Relaxed structures from a DFT study of SH on P's site in free-standing monolayer phosphorene

They can include metastable forms and reference structures, such as a clean host or a free molecule. Learned potentials proposed many of the starting structures, and made any amorphous part.

A slab (HP143S, charge +1, net moment 1 μB), relaxed in r2SCAN+rVV10:
145
Lattice="19.7268 0 0 0 27.5215 0 0 0 18" pbc="T T F"
P 1.724 25.518 7.448
P 1.679 21.019 7.517
P 4.976 21.014 7.52
P 8.262 21.037 7.531
P 18.096 21.021 7.536
P 11.546 21.061 7.545
P 14.81 21.05 7.543
P 0.023 22.479 7.53
P 3.332 22.485 7.518
P 6.611 22.499 7.517
P 9.896 22.522 7.534
P 13.183 22.541 7.549
P 16.464 22.505 7.54
P 4.989 25.594 7.504
P 8.262 25.625 7.523
P 11.548 25.649 7.547
P 18.094 25.771 7.499
P 3.333 27.046 7.479
P 0.144 27.067 7.532
P 6.611 27.088 7.523
P 9.891 27.111 7.543
P 1.583 2.681 7.64
P 4.907 2.695 7.573
P 8.197 2.712 7.565
P 11.485 2.725 7.595
P 14.766 2.74 7.638
P 3.239 4.136 7.636
P 6.546 4.177 7.58
P 9.836 4.189 7.583
P 13.121 4.201 7.611
P 16.388 4.232 7.59
P 1.629 7.286 7.621
P 4.906 7.281 7.604
P 8.195 7.29 7.594
P 11.482 7.304 7.587
P 14.765 7.312 7.598
P 18.066 7.295 7.613
P 3.271 8.757 7.598
P 6.548 8.753 7.593
P 9.834 8.767 7.585
P 13.12 8.784 7.578
P 16.423 8.769 7.59
P 19.715 8.759 7.6
P 1.642 11.875 7.58
P 4.929 11.878 7.578
P 8.213 11.88 7.575
P 11.498 11.879 7.575
P 14.789 11.876 7.576
P 18.08 11.874 7.579
P -0.002 13.343 7.575
P 3.285 13.346 7.574
P 13.146 13.346 7.572
P 16.436 13.343 7.574
P 6.571 13.351 7.571
P 9.857 13.35 7.571
P 1.658 16.453 7.553
P 4.948 16.459 7.554
P 8.237 16.462 7.556
P 11.52 16.461 7.559
P 14.803 16.454 7.558
P 18.092 16.451 7.555
P 0.011 17.918 7.557
P 3.301 17.925 7.551
P 6.593 17.93 7.552
P 9.881 17.934 7.553
P 13.165 17.929 7.557
P 16.449 17.92 7.56
P 14.859 25.739 7.593
P 13.164 27.156 7.584
P 19.694 4.181 7.67
P 16.475 27.254 7.677
P 18.021 2.754 7.802
P 18.129 24.635 9.408
S 0.128 0.273 9.556
P 3.329 0.325 9.59
P 6.59 0.367 9.623
P 9.851 0.398 9.642
P 4.935 1.818 9.637
P 8.205 1.859 9.645
P 1.649 15.644 9.648
P 4.938 15.65 9.649
P 18.087 15.64 9.648
P 0.022 18.746 9.643
P 16.452 18.748 9.648
P 3.314 18.754 9.639
P 6.605 18.756 9.64
P 9.889 18.765 9.641
P 13.168 18.761 9.646
P 1.665 20.217 9.614
P 4.96 20.224 9.622
P 8.245 20.233 9.629
P 11.532 20.238 9.637
P 14.816 20.224 9.633
P 18.101 20.209 9.627
P 0.111 23.271 9.643
P 3.349 23.298 9.611
P 6.619 23.319 9.61
P 9.897 23.339 9.627
P 13.181 23.366 9.643
P 1.723 24.785 9.567
P 4.976 24.787 9.604
P 8.249 24.803 9.616
P 11.528 24.827 9.638
P 13.113 0.426 9.681
P 1.664 1.76 9.696
P 11.468 1.887 9.68
P 14.73 1.915 9.741
P 3.26 4.989 9.719
P 6.553 4.984 9.677
P 9.837 5.004 9.677
P 13.12 5.035 9.697
P 19.709 5.034 9.736
P 16.387 5.05 9.681
P 1.639 6.489 9.721
P 4.91 6.453 9.695
P 8.188 6.465 9.683
P 11.467 6.49 9.681
P 14.749 6.525 9.695
P 18.052 6.498 9.71
P 3.28 9.596 9.681
P 6.561 9.592 9.677
P 9.846 9.595 9.673
P 13.131 9.599 9.669
P 16.425 9.597 9.676
P 19.716 9.597 9.683
P 1.636 11.064 9.674
P 4.923 11.066 9.672
P 8.204 11.063 9.668
P 11.488 11.068 9.668
P 14.78 11.065 9.669
P 18.072 11.065 9.672
P 0.005 14.174 9.661
P 3.295 14.178 9.66
P 6.581 14.181 9.658
P 9.866 14.178 9.659
P 13.152 14.173 9.66
P 16.442 14.172 9.661
P 11.512 15.646 9.652
P 14.798 15.641 9.651
P 8.226 15.651 9.651
P 16.397 23.309 9.658
P 14.812 24.86 9.663
P 16.439 0.542 9.79
P 17.851 2.229 9.938
H 18.128 25.466 10.552

A slab (HP143S, charge +1, net moment 1 μB), relaxed in r2SCAN+rVV10:
145
Lattice="19.7268 0 0 0 27.5215 0 0 0 18" pbc="T T F"
P -0.002 26.796 7.347
P 1.74 25.503 7.809
P 17.985 25.503 7.813
P 0 22.479 7.943
P 0 17.921 8.036
P 3.291 17.924 8.043
P 16.436 17.924 8.048
P 1.659 21.023 7.983
P 4.942 21.038 8.023
P 14.786 21.039 8.03
P 18.067 21.023 7.986
P 8.221 21.057 8.036
P 11.508 21.057 8.039
P 3.298 22.499 7.979
P 6.574 22.52 8.011
P 9.865 22.523 8.028
P 13.155 22.521 8.018
P 16.429 22.5 7.985
P 4.923 25.715 8.008
P 8.22 25.679 8.034
P 11.51 25.679 8.039
P 14.804 25.715 8.018
P 3.227 27.132 7.996
P 16.499 27.133 8.006
P 4.919 2.691 8.139
P 8.216 2.702 8.146
P 14.809 2.691 8.149
P 6.565 4.161 8.145
P 1.643 7.289 8.132
P 4.931 7.286 8.117
P 8.219 7.278 8.126
P 11.51 7.278 8.131
P 14.797 7.285 8.126
P 18.083 7.288 8.136
P 6.579 8.75 8.108
P 9.865 8.743 8.117
P 13.15 8.75 8.116
P -0.001 8.757 8.119
P 3.288 8.756 8.11
P 16.439 8.756 8.117
P 1.644 11.874 8.088
P 4.934 11.875 8.088
P 8.222 11.875 8.094
P 11.508 11.874 8.097
P 14.794 11.875 8.096
P 18.082 11.874 8.091
P 0 13.343 8.078
P 3.289 13.342 8.078
P 6.578 13.342 8.084
P 9.865 13.341 8.089
P 13.15 13.342 8.09
P 16.438 13.342 8.084
P 1.647 16.455 8.054
P 4.936 16.458 8.063
P 8.223 16.462 8.072
P 11.506 16.462 8.075
P 14.791 16.458 8.069
P 18.08 16.455 8.057
P 6.579 17.927 8.058
P 9.865 17.93 8.064
P 13.15 17.927 8.064
P 9.865 27.144 8.081
P 6.582 27.158 8.068
P 13.146 27.159 8.078
P 1.601 2.701 8.214
P 11.514 2.701 8.152
P 18.126 2.701 8.217
P 3.27 4.149 8.163
P 16.457 4.149 8.172
P 0 4.211 8.173
P 9.865 4.164 8.152
P 13.164 4.16 8.154
H -0.001 0.037 8.547
P 1.607 24.842 9.947
P 0.001 23.342 10.009
P 18.122 24.841 9.951
P 3.208 0.384 10.145
P 0.001 18.772 10.115
P 3.284 18.772 10.124
P 6.575 18.77 10.143
P 9.863 18.778 10.146
P 13.152 18.77 10.148
P 16.444 18.773 10.129
P 1.642 20.243 10.091
P 4.931 20.238 10.122
P 8.216 20.241 10.132
P 11.51 20.241 10.135
P 14.797 20.238 10.128
P 18.087 20.243 10.095
P 3.263 23.376 10.053
P 6.557 23.368 10.093
P 9.863 23.36 10.113
P 13.17 23.368 10.1
P 16.466 23.375 10.06
P 4.911 24.835 10.078
P 8.212 24.822 10.112
P 11.514 24.822 10.116
P 14.817 24.834 10.087
P 6.568 0.372 10.183
P 9.862 0.393 10.196
P 13.159 0.372 10.194
P 16.521 0.386 10.155
P 4.897 1.813 10.207
P 14.83 1.814 10.218
P 8.208 1.856 10.229
P 11.517 1.855 10.234
P 3.291 5.018 10.245
P 6.568 4.999 10.231
P 9.863 4.999 10.238
P 13.158 5 10.24
P 1.657 6.497 10.237
P 4.935 6.479 10.214
P 8.216 6.464 10.222
P 11.51 6.464 10.227
P 14.794 6.479 10.223
P 18.072 6.497 10.241
P 0.001 9.6 10.202
P 3.289 9.597 10.195
P 6.575 9.592 10.194
P 9.863 9.59 10.2
P 13.152 9.592 10.201
P 16.439 9.597 10.202
P 1.647 11.067 10.186
P 4.934 11.063 10.184
P 8.22 11.056 10.188
P 11.507 11.056 10.192
P 14.794 11.063 10.191
P 18.083 11.067 10.189
P 0.001 14.181 10.164
P 3.287 14.18 10.164
P 6.575 14.18 10.17
P 9.863 14.179 10.176
P 13.152 14.18 10.176
P 16.442 14.18 10.17
P 1.644 15.65 10.153
P 4.931 15.647 10.159
P 8.219 15.646 10.166
P 11.507 15.646 10.169
P 14.797 15.647 10.165
P 18.085 15.65 10.156
P 0.001 5.04 10.257
P 16.438 5.017 10.254
P 1.723 2.033 10.361
P 18.008 2.035 10.365
S 0.002 0.768 10.653

A slab (HP143S), relaxed in HSE06:
145
Lattice="19.7035 0 0 0 27.4992 0 0 0 18" pbc="T T F"
P 0 26.745 7.35
P 1.748 25.465 7.809
P 17.955 25.465 7.808
P 0 22.455 7.945
P 0 17.902 8.044
P 3.287 17.905 8.05
P 1.658 21 7.984
P 4.938 21.015 8.022
P 8.211 21.035 8.029
P 11.493 21.035 8.029
P 14.766 21.015 8.023
P 18.045 21 7.984
P 3.296 22.477 7.981
P 6.566 22.5 8.007
P 9.852 22.505 8.02
P 13.138 22.5 8.008
P 16.408 22.477 7.982
P 4.917 25.692 8.013
P 8.208 25.656 8.033
P 11.495 25.656 8.033
P 14.787 25.692 8.013
P 3.22 27.107 8.001
P 16.483 27.108 8.001
P 4.927 7.284 8.146
P 8.209 7.275 8.149
P 11.495 7.275 8.149
P 14.777 7.284 8.147
P 6.572 8.749 8.138
P 9.852 8.742 8.141
P 13.132 8.749 8.138
P 3.285 8.754 8.144
P 16.419 8.754 8.145
P 1.642 11.861 8.12
P 4.927 11.861 8.118
P 8.211 11.86 8.118
P 11.493 11.86 8.118
P 14.776 11.861 8.119
P 18.061 11.861 8.121
P 0 13.329 8.105
P 3.285 13.329 8.105
P 6.57 13.329 8.105
P 9.852 13.329 8.106
P 13.134 13.329 8.106
P 16.419 13.329 8.106
P 1.645 16.436 8.067
P 4.93 16.438 8.073
P 8.212 16.441 8.076
P 11.492 16.441 8.077
P 14.774 16.438 8.074
P 18.059 16.436 8.068
P 6.57 17.908 8.059
P 9.852 17.911 8.06
P 13.134 17.908 8.06
P 16.416 17.905 8.051
P 6.574 27.138 8.071
P 9.852 27.124 8.076
P 13.13 27.138 8.071
P 1.6 2.712 8.231
P 4.913 2.695 8.15
P 8.204 2.702 8.151
P 11.5 2.702 8.152
P 14.791 2.695 8.15
P 18.103 2.712 8.23
P 0 4.222 8.189
P 3.269 4.157 8.183
P 6.557 4.165 8.161
P 9.852 4.167 8.16
P 13.147 4.165 8.162
P 16.435 4.157 8.184
P 1.643 7.286 8.164
P 18.061 7.287 8.165
P 0 8.754 8.151
H -0.001 0.014 8.543
P 1.609 24.807 9.932
P 18.095 24.807 9.932
P 0 23.313 9.998
P 3.263 23.346 10.043
P 16.441 23.346 10.043
P 3.2 0.381 10.135
P 16.504 0.381 10.136
P 0 18.757 10.107
P 3.282 18.756 10.115
P 6.571 18.752 10.128
P 9.852 18.76 10.127
P 13.133 18.752 10.129
P 16.422 18.756 10.116
P 1.641 20.226 10.079
P 4.928 20.221 10.108
P 8.208 20.227 10.112
P 11.495 20.227 10.113
P 14.776 20.221 10.109
P 18.063 20.226 10.08
P 6.551 23.343 10.076
P 9.852 23.335 10.092
P 13.153 23.344 10.077
P 4.907 24.811 10.068
P 8.204 24.801 10.095
P 11.5 24.801 10.095
P 14.797 24.811 10.068
P 6.562 0.368 10.175
P 9.852 0.388 10.179
P 13.142 0.368 10.175
P 4.89 1.808 10.2
P 14.814 1.808 10.2
P 8.2 1.854 10.217
P 11.504 1.854 10.217
P 6.563 4.992 10.236
P 9.852 4.988 10.235
P 13.141 4.992 10.237
P 4.932 6.475 10.226
P 8.209 6.458 10.229
P 11.495 6.458 10.23
P 14.771 6.475 10.227
P 0 9.593 10.221
P 3.287 9.59 10.216
P 6.569 9.584 10.21
P 9.852 9.582 10.212
P 13.135 9.584 10.211
P 16.417 9.59 10.217
P 1.645 11.059 10.206
P 4.93 11.057 10.202
P 8.211 11.052 10.201
P 11.492 11.052 10.201
P 14.774 11.057 10.203
P 18.06 11.059 10.206
P 0 14.173 10.173
P 3.284 14.172 10.173
P 6.569 14.17 10.175
P 9.852 14.169 10.176
P 13.135 14.17 10.175
P 16.42 14.172 10.174
P 1.643 15.642 10.155
P 4.927 15.64 10.159
P 8.211 15.639 10.161
P 11.493 15.639 10.162
P 14.777 15.64 10.16
P 18.062 15.642 10.156
P 0 5.037 10.262
P 3.29 5.012 10.254
P 16.414 5.013 10.256
P 1.657 6.492 10.253
P 18.047 6.492 10.253
P 1.73 2.041 10.36
P 17.974 2.042 10.359
S 0.001 0.796 10.65

A slab (HP143S), relaxed in HSE06:
145
Lattice="19.7035 0 0 0 27.4992 0 0 0 18" pbc="T T F"
P 0.007 13.324 7.35
P 3.29 13.328 7.343
P 6.579 13.33 7.338
P 9.869 13.334 7.338
P 13.15 13.33 7.344
P 16.431 13.326 7.349
P 1.633 16.456 7.338
P 4.912 16.457 7.339
P 8.19 16.455 7.335
P 11.472 16.45 7.33
P 14.762 16.45 7.329
P 18.052 16.452 7.332
P 9.83 17.924 7.347
P 13.115 17.918 7.342
P 16.406 17.919 7.34
P 19.693 17.924 7.349
P 9.904 8.741 7.447
P 6.623 8.779 7.424
P 1.65 11.855 7.375
P 4.936 11.86 7.362
P 8.228 11.865 7.358
P 11.51 11.86 7.364
P 14.79 11.856 7.374
P 18.071 11.853 7.381
P 3.271 17.928 7.358
P 6.55 17.928 7.355
P 11.434 21.026 7.402
P 14.72 20.991 7.382
P 18.038 21.025 7.395
P 1.632 21.055 7.426
P 4.885 21.075 7.446
P 8.15 21.064 7.428
P 13.088 22.478 7.418
P 16.363 22.46 7.415
P 17.966 25.438 7.437
P 14.822 7.242 7.541
P 4.979 7.309 7.49
P 8.251 7.288 7.486
P 11.537 7.261 7.51
P 0.018 8.726 7.489
P 3.302 8.745 7.463
P 13.186 8.717 7.47
P 16.456 8.712 7.492
P 3.25 22.548 7.507
P 6.519 22.547 7.491
P 9.805 22.513 7.455
P 19.678 22.505 7.461
P 11.431 25.604 7.511
P 14.706 25.558 7.482
P 16.378 26.986 7.483
P 13.091 27.054 7.523
P 11.529 2.708 7.584
P 14.827 2.691 7.605
P 9.885 4.177 7.594
P 13.185 4.168 7.591
P 18.095 7.244 7.584
P 1.666 7.264 7.555
P 8.142 25.636 7.57
P 19.565 26.961 7.564
P 9.805 27.088 7.568
P 8.236 2.718 7.654
P 16.509 4.114 7.697
P 3.337 4.189 7.736
P 6.593 4.18 7.664
P 1.645 25.676 7.673
P 4.813 25.771 7.723
P 6.534 27.144 7.679
P 18.151 2.648 7.752
P 4.967 2.708 7.775
P 0.066 4.14 7.846
P 3.181 27.252 7.889
P 1.722 2.732 8.118
P -0.002 14.166 9.418
P 3.283 14.162 9.415
P 6.567 14.16 9.411
P 9.852 14.163 9.411
P 13.134 14.168 9.414
P 16.418 14.169 9.417
P 1.641 15.63 9.413
P 4.924 15.627 9.412
P 8.206 15.628 9.409
P 11.489 15.633 9.408
P 14.775 15.635 9.407
P 18.06 15.634 9.409
P 6.541 18.71 9.449
P 9.818 18.708 9.438
P 13.1 18.695 9.435
P 16.393 18.703 9.43
P 19.679 18.708 9.44
P 0.022 9.63 9.529
P 3.312 9.63 9.512
P 6.603 9.634 9.485
P 9.88 9.625 9.498
P 13.161 9.619 9.514
P 16.438 9.625 9.53
P 1.666 11.095 9.475
P 4.954 11.095 9.458
P 8.243 11.099 9.455
P 11.521 11.088 9.46
P 14.797 11.091 9.473
P 18.079 11.093 9.481
P 3.261 18.709 9.451
P 1.617 20.175 9.478
P 4.899 20.178 9.492
P 8.178 20.179 9.48
P 11.462 20.169 9.464
P 14.741 20.162 9.452
P 18.033 20.172 9.458
P 13.08 23.247 9.516
P 16.343 23.205 9.514
P 14.726 24.701 9.547
P 17.975 24.673 9.528
S 19.492 0.109 9.581
P 13.117 0.347 9.613
P 16.342 0.262 9.59
P 11.523 1.849 9.647
P 14.773 1.784 9.641
P 9.89 5.053 9.648
P 11.542 6.503 9.613
P 14.807 6.485 9.647
P 5.02 6.639 9.609
P 8.275 6.55 9.598
P 19.642 23.234 9.565
P 3.24 23.283 9.621
P 6.525 23.297 9.597
P 9.81 23.274 9.554
P 11.457 24.733 9.569
P 8.178 24.754 9.621
P 9.883 0.392 9.656
P 18.031 1.64 9.749
P 8.283 1.886 9.729
P 13.168 5.015 9.658
P 16.46 5.028 9.741
P 6.615 5.115 9.694
P 3.391 5.185 9.735
P 18.064 6.55 9.711
P 1.694 6.587 9.68
P 1.566 24.721 9.685
P 4.878 24.762 9.717
P 6.662 0.405 9.764
P 0.038 5.119 9.833
P 5.067 1.893 9.867
P 3.33 0.549 10.023
P 2.151 2.407 10.279
H 0.911 1.858 10.671

A slab (HP143S, charge -1, net moment 1 μB), relaxed in r2SCAN+rVV10:
145
Lattice="19.7268 0 0 0 27.5215 0 0 0 18" pbc="T T F"
P 4.966 7.321 7.643
P 8.241 7.313 7.642
P 3.291 8.759 7.631
P 6.607 8.798 7.602
P 9.892 8.772 7.618
P 13.177 8.759 7.631
P 1.645 11.874 7.575
P 4.933 11.88 7.565
P 8.227 11.885 7.562
P 11.516 11.881 7.565
P 14.804 11.875 7.572
P 18.088 11.872 7.578
P 0.002 13.344 7.564
P 3.286 13.348 7.559
P 13.161 13.349 7.555
P 16.447 13.345 7.561
P 6.577 13.351 7.553
P 9.872 13.354 7.551
P 1.636 16.475 7.573
P 4.92 16.471 7.57
P 8.207 16.462 7.562
P 11.494 16.457 7.557
P 14.79 16.466 7.559
P 18.081 16.472 7.567
P 3.279 17.946 7.594
P 6.567 17.937 7.587
P 9.851 17.931 7.575
P 13.137 17.929 7.572
P 16.434 17.939 7.576
P 19.721 17.948 7.592
P 11.476 21.049 7.645
P 14.755 21.005 7.621
P 9.886 4.179 7.744
P 1.653 7.276 7.695
P 11.529 7.296 7.66
P 14.811 7.274 7.686
P 18.097 7.26 7.715
P 0.004 8.741 7.652
P 16.459 8.736 7.653
P 1.628 21.088 7.699
P 4.915 21.059 7.68
P 8.188 21.068 7.666
P 18.083 21.071 7.673
P 6.547 22.539 7.725
P 9.839 22.526 7.699
P 13.132 22.502 7.672
P 16.393 22.493 7.683
P 4.951 2.729 7.842
P 8.238 2.718 7.79
P 11.529 2.71 7.779
P 14.818 2.698 7.823
P 3.333 4.232 7.782
P 6.597 4.186 7.772
P 13.181 4.171 7.77
P 16.474 4.157 7.818
P 3.282 22.545 7.765
P 19.713 22.563 7.783
P 8.188 25.639 7.802
P 11.497 25.63 7.778
P 14.807 25.642 7.847
P 9.848 27.097 7.796
P 13.15 27.093 7.822
P 0 4.129 7.916
P 18.052 25.563 7.895
P 4.858 25.702 7.928
P 6.548 27.116 7.861
P 16.461 27.089 7.935
P 18.098 2.64 8.044
P 1.708 2.741 8.023
P 1.626 25.64 8.008
P 3.216 27.164 8.05
P 19.665 27.031 8.389
P 3.285 14.168 9.649
P 6.573 14.167 9.644
P 9.863 14.166 9.642
P 13.152 14.172 9.643
P 16.438 14.173 9.648
P 8.217 15.632 9.647
P 11.504 15.635 9.645
P 14.794 15.64 9.647
P 0.01 9.62 9.717
P 3.301 9.623 9.703
P 6.595 9.634 9.682
P 9.877 9.632 9.692
P 13.161 9.626 9.701
P 16.447 9.62 9.717
P 1.654 11.088 9.679
P 4.942 11.093 9.666
P 8.236 11.103 9.664
P 11.52 11.097 9.668
P 14.806 11.091 9.676
P 18.091 11.087 9.682
P 19.724 14.171 9.652
P 1.641 15.637 9.657
P 4.929 15.635 9.653
P 18.081 15.64 9.653
P 3.276 18.716 9.703
P 6.567 18.707 9.694
P 9.847 18.711 9.68
P 13.129 18.7 9.678
P 16.422 18.715 9.682
P 19.711 18.721 9.701
P 4.925 20.176 9.742
P 8.206 20.178 9.727
P 11.491 20.175 9.713
P 14.768 20.17 9.701
P 18.062 20.186 9.735
P 3.36 5.133 9.836
P 6.604 5.098 9.825
P 9.881 5.07 9.805
P 13.162 5.055 9.833
P 11.527 6.529 9.771
P 14.802 6.527 9.802
P 18.083 6.531 9.84
P 1.676 6.556 9.819
P 4.988 6.598 9.759
P 8.253 6.551 9.756
P 1.632 20.184 9.752
P 16.375 23.188 9.8
P 6.567 23.293 9.844
P 9.846 23.29 9.81
P 13.12 23.262 9.789
P 11.496 24.747 9.839
P 6.625 0.447 9.927
P 9.875 0.423 9.878
P 13.131 0.417 9.896
P 8.261 1.909 9.885
P 11.506 1.891 9.87
P 14.771 1.876 9.912
P 0.025 5.082 9.931
P 16.441 5.051 9.874
P 3.293 23.242 9.894
P 19.69 23.252 9.916
P 14.775 24.705 9.887
P 17.991 24.675 9.944
P 8.208 24.763 9.866
P 16.418 0.434 10.024
P 5.019 1.932 9.957
P 1.639 24.711 10.029
P 4.912 24.745 9.96
P 3.321 0.552 10.122
P 18 1.951 10.137
P 1.967 2.291 10.179
H 0.784 1.505 10.298
S 19.511 27.123 10.449

A slab (HP143S, charge -1, net moment 1 μB), relaxed in r2SCAN+rVV10:
145
Lattice="19.7268 0 0 0 27.5215 0 0 0 18" pbc="T T F"
P 3.351 8.824 7.639
P 1.665 11.887 7.642
P 4.965 11.894 7.636
P 3.31 13.357 7.638
P 6.612 13.36 7.644
P 1.766 2.968 7.699
P 0.014 4.299 7.683
P 3.442 4.403 7.656
P 1.708 7.345 7.695
P 8.297 7.314 7.713
P 5.027 7.377 7.654
P 9.965 8.748 7.717
P 0.017 8.763 7.693
P 6.686 8.83 7.656
P 8.262 11.891 7.655
P 11.547 11.879 7.673
P 14.824 11.874 7.687
P 18.104 11.879 7.668
P 13.185 13.349 7.672
P 16.461 13.348 7.67
P 0.016 13.352 7.652
P 9.906 13.356 7.66
P 1.635 16.47 7.675
P 4.924 16.467 7.673
P 8.212 16.467 7.678
P 11.497 16.469 7.686
P 14.787 16.47 7.689
P 18.074 16.471 7.683
P 3.279 17.937 7.702
P 6.566 17.936 7.702
P 9.851 17.939 7.706
P 13.139 17.938 7.714
P 16.429 17.94 7.715
P 19.717 17.939 7.71
P 4.963 2.804 7.757
P 6.656 4.214 7.778
P 14.876 7.223 7.83
P 11.586 7.251 7.795
P 18.111 7.279 7.79
P 13.239 8.699 7.764
P 16.471 8.739 7.752
P 1.612 21.046 7.784
P 14.735 21.029 7.791
P 18.036 21.039 7.793
P 4.895 21.05 7.782
P 8.162 21.068 7.788
P 11.449 21.056 7.791
P 3.252 22.517 7.84
P 6.518 22.537 7.825
P 9.807 22.529 7.832
P 13.1 22.513 7.838
P 8.264 2.714 7.859
P 9.949 4.147 7.863
P 16.378 22.496 7.852
P 19.683 22.506 7.85
P 1.579 25.564 7.948
P 8.131 25.648 7.894
P 11.436 25.626 7.933
P 4.809 25.693 7.935
P 3.13 27.133 7.925
P 6.484 27.126 7.889
P 9.792 27.102 7.923
P 11.572 2.655 7.973
P 13.285 4.064 7.992
P 17.956 25.546 7.988
P 14.742 25.644 8.016
P 13.079 27.09 8.033
P 14.885 2.539 8.186
P 18.402 2.627 8.199
P 16.606 3.93 8.193
P 19.629 26.971 8.151
P 16.391 27.097 8.192
P 3.339 9.627 9.742
P 1.688 11.088 9.748
P 4.979 11.095 9.738
P 3.297 14.155 9.745
P 6.587 14.158 9.746
P 0.128 5.135 9.781
P 6.623 5.109 9.846
P 3.409 5.162 9.78
P 8.287 6.543 9.829
P 1.753 6.61 9.816
P 5.032 6.63 9.769
P 0.049 9.62 9.779
P 6.633 9.636 9.752
P 9.914 9.619 9.79
P 13.203 9.61 9.824
P 16.484 9.623 9.822
P 8.278 11.098 9.758
P 11.56 11.078 9.776
P 14.837 11.086 9.796
P 18.13 11.084 9.777
P 0.012 14.16 9.756
P 9.878 14.163 9.758
P 13.161 14.167 9.768
P 16.451 14.165 9.768
P 1.654 15.624 9.763
P 4.938 15.622 9.759
P 8.228 15.626 9.764
P 11.515 15.634 9.772
P 14.805 15.632 9.776
P 18.095 15.629 9.772
P 3.267 18.704 9.819
P 6.55 18.705 9.817
P 9.828 18.713 9.818
P 13.112 18.702 9.827
P 16.411 18.704 9.831
P 19.706 18.704 9.828
P 6.463 0.494 9.947
P 4.849 1.992 9.877
P 1.827 2.475 9.874
P 9.906 5.049 9.92
P 11.572 6.494 9.913
P 18.176 6.545 9.926
P 1.623 20.17 9.858
P 4.907 20.172 9.855
P 8.183 20.18 9.856
P 11.47 20.176 9.861
P 14.757 20.165 9.865
P 18.057 20.168 9.865
P 6.503 23.324 9.939
P 9.775 23.296 9.946
P 9.746 0.418 10.014
P 3.088 0.642 9.958
P 8.145 1.926 9.961
P 13.221 5.024 10.02
P 14.876 6.487 9.965
P 16.351 23.197 9.983
P 19.688 23.214 9.978
P 3.263 23.257 9.967
P 13.06 23.253 9.962
P 18.008 24.643 10.035
P 1.601 24.698 10.015
P 11.431 24.743 10
P 4.854 24.786 10.001
P 8.146 24.786 9.971
P 12.98 0.329 10.145
P 11.409 1.859 10.072
P 16.554 5.048 10.131
P 14.722 24.691 10.051
H 17.181 1.289 10.249
S 19.53 27.462 10.234
P 14.653 1.732 10.269
P 19.415 2.056 10.281
P 16.249 0.226 10.364

A slab (HP143S, charge -1, net moment 1 μB), relaxed in r2SCAN+rVV10:
145
Lattice="19.7268 0 0 0 27.5215 0 0 0 18" pbc="T T F"
P 4.938 11.874 7.439
P 8.235 11.88 7.435
P 11.52 11.875 7.44
P 0.002 13.337 7.436
P 3.289 13.34 7.43
P 6.583 13.343 7.423
P 9.877 13.348 7.423
P 13.162 13.343 7.428
P 16.446 13.339 7.435
P 1.631 16.457 7.418
P 4.914 16.457 7.419
P 8.196 16.456 7.414
P 11.482 16.451 7.41
P 14.776 16.451 7.408
P 18.07 16.453 7.411
P 3.271 17.927 7.423
P 6.554 17.928 7.421
P 9.838 17.923 7.412
P 13.126 17.917 7.407
P 16.421 17.919 7.405
P 19.712 17.924 7.415
P 11.444 21.023 7.421
P 14.733 20.988 7.4
P 18.055 21.022 7.413
P 1.629 21.052 7.444
P 8.156 21.063 7.446
P 9.814 22.511 7.449
P 13.1 22.475 7.412
P 16.377 22.457 7.409
P 17.979 25.448 7.381
P 14.717 25.573 7.433
P 16.392 26.999 7.421
P 11.538 2.716 7.535
P 4.981 7.331 7.503
P 8.256 7.309 7.497
P 11.547 7.282 7.522
P 0.013 8.746 7.526
P 13.198 8.737 7.506
P 16.471 8.732 7.528
P 3.301 8.765 7.5
P 6.628 8.802 7.458
P 9.912 8.762 7.483
P 1.647 11.869 7.453
P 14.804 11.871 7.451
P 18.088 11.868 7.458
P 4.888 21.073 7.464
P 3.25 22.545 7.501
P 6.522 22.546 7.486
P 19.697 22.503 7.455
P 8.149 25.648 7.524
P 11.442 25.618 7.466
P 19.584 26.973 7.489
P 9.813 27.102 7.514
P 13.102 27.07 7.469
P 8.24 2.725 7.604
P 14.838 2.699 7.552
P 6.597 4.19 7.624
P 9.891 4.186 7.557
P 13.195 4.178 7.555
P 1.663 7.284 7.569
P 14.835 7.261 7.553
P 18.112 7.264 7.594
P 1.639 25.682 7.613
P 6.538 27.157 7.621
P 4.968 2.717 7.717
P 18.165 2.662 7.687
P 16.519 4.126 7.652
P 3.337 4.198 7.693
P 4.817 25.779 7.67
P 0.059 4.152 7.799
P 3.179 27.257 7.816
P 1.715 2.737 8.056
S 19.521 0.118 9.514
P 16.361 0.264 9.548
P 4.956 11.088 9.546
P 8.249 11.092 9.542
P 11.531 11.081 9.548
P 3.283 14.173 9.522
P 6.571 14.17 9.518
P 9.86 14.174 9.517
P 13.146 14.179 9.52
P 16.433 14.18 9.524
P 19.72 14.177 9.526
P 1.639 15.641 9.517
P 4.926 15.638 9.516
P 8.212 15.638 9.512
P 11.499 15.645 9.511
P 14.788 15.647 9.511
P 18.077 15.646 9.514
P 3.26 18.737 9.525
P 6.545 18.738 9.523
P 9.826 18.736 9.512
P 13.112 18.723 9.509
P 16.408 18.732 9.504
P 19.698 18.736 9.515
P 1.615 20.203 9.53
P 4.902 20.206 9.544
P 8.184 20.207 9.531
P 11.472 20.197 9.516
P 14.754 20.19 9.503
P 18.05 20.201 9.508
P 16.358 23.24 9.513
P 13.093 23.278 9.517
P 14.74 24.733 9.527
P 17.992 24.706 9.501
P 13.13 0.346 9.577
P 9.89 0.39 9.62
P 11.531 1.845 9.613
P 14.789 1.783 9.602
P 9.897 5.038 9.642
P 8.28 6.534 9.615
P 11.552 6.487 9.63
P 5.023 6.625 9.627
P 0.017 9.622 9.599
P 3.311 9.622 9.581
P 6.608 9.627 9.552
P 9.888 9.618 9.567
P 13.173 9.611 9.583
P 16.453 9.618 9.6
P 1.663 11.087 9.565
P 14.809 11.084 9.561
P 18.095 11.085 9.57
P 3.239 23.317 9.62
P 6.529 23.329 9.599
P 9.819 23.306 9.555
P 19.66 23.268 9.563
P 8.184 24.785 9.602
P 11.468 24.763 9.551
P 6.661 0.401 9.721
P 18.052 1.641 9.696
P 8.285 1.881 9.692
P 13.179 4.998 9.652
P 16.475 5.009 9.731
P 6.618 5.098 9.686
P 3.393 5.171 9.724
P 14.821 6.467 9.665
P 18.081 6.53 9.728
P 1.691 6.568 9.699
P 1.564 24.757 9.657
P 4.88 24.796 9.695
P 5.064 1.888 9.825
P 0.032 5.096 9.821
P 3.324 0.548 9.977
P 2.141 2.402 10.233
H 0.895 1.855 10.619
